Relaxed point defects in K6FeW2O12 (C2/m)

Each is one defect in a periodic cell, named by the atoms that it adds and removes. Nearby atoms may have rearranged, and its site needn't be the most stable one. Unless it was free, the lattice is the bulk crystal's, which may come from another functional.

One O vacancy (Fe4K24O47W8), relaxed in r2SCAN+U:
83
Lattice="-2.8873 8.9556 -6.7797 -2.8873 -8.9556 -6.7797 -18.0506 0 -13.6182" pbc="T T T"
Fe -22.388 -0.213 -25.344
O -20.966 0.279 -24.642
O -20.851 -3.004 -22.854
O -20.835 3.101 -22.747
K -20.323 0.008 -22.031
O -19.404 -1.702 -20.043
O -19.419 1.505 -19.921
O -19.474 4.414 -19.926
O -19.45 -4.628 -19.806
O -19.422 7.666 -19.815
W -19.502 -3.076 -18.918
W -19.519 2.962 -18.902
K -15.402 -2.899 -18.773
K -17.496 -0.063 -18.802
Fe -13.372 0.001 -18.813
K -15.413 2.875 -18.792
K -17.56 5.973 -18.694
K -17.513 -6.058 -18.534
O -14.778 0.01 -17.955
O -18.073 2.998 -17.857
O -18.079 -2.988 -17.848
O -12.044 -0.027 -17.833
O -14.756 -2.941 -16.178
O -14.794 3.106 -16.19
O -18.012 0.028 -16.064
O -11.791 -3.023 -16.041
O -11.848 2.871 -15.952
K -15.269 6.071 -15.417
K -15.297 -6.075 -15.339
K -17.454 3.015 -15.316
K -17.422 -2.908 -15.211
K -15.355 -0.117 -15.222
K -11.285 0.03 -15.189
W -13.318 -3.016 -15.123
W -13.397 3.018 -15.081
O -13.38 -7.625 -14.183
O -13.388 7.618 -14.212
O -13.43 -4.486 -14.125
O -13.362 -1.58 -14.075
O -13.399 4.495 -14.09
O -13.617 1.595 -14.029
O -10.314 -1.569 -13.161
O -10.453 -4.474 -13.084
O -10.425 1.578 -13.133
O -10.396 4.485 -13.081
O -10.41 -7.612 -12.974
O -10.435 7.631 -13
W -10.481 -2.99 -12.103
W -10.481 3.015 -12.082
K -6.381 -2.887 -11.966
K -12.585 -0.008 -11.984
K -8.427 0.031 -11.976
K -6.431 2.887 -11.89
K -8.521 6.065 -11.856
K -8.544 -6.019 -11.786
O -12.03 -2.877 -11.226
O -12.005 3.01 -11.156
O -5.82 0.227 -11.127
O -9.078 -3.033 -10.998
O -9.046 2.973 -11.024
O -5.767 -3.032 -9.367
O -11.763 0.023 -9.349
O -5.745 3.091 -9.32
O -9.032 0.009 -9.232
K -6.254 6.073 -8.562
K -6.263 -6.047 -8.532
K -8.403 -2.878 -8.412
Fe -10.434 0.006 -8.374
K -6.331 0.052 -8.43
K -8.405 2.911 -8.419
W -4.327 -2.999 -8.313
W -4.327 3.076 -8.237
O -4.262 -7.576 -7.396
O -4.331 7.658 -7.415
O -4.375 -4.444 -7.274
O -4.413 -1.538 -7.299
O -4.409 1.613 -7.225
O -4.428 4.524 -7.208
K -3.515 -0.021 -5.2
O -2.978 -2.944 -4.391
O -2.989 2.928 -4.354
O -2.695 0.079 -2.544
Fe -1.359 0.041 -1.577
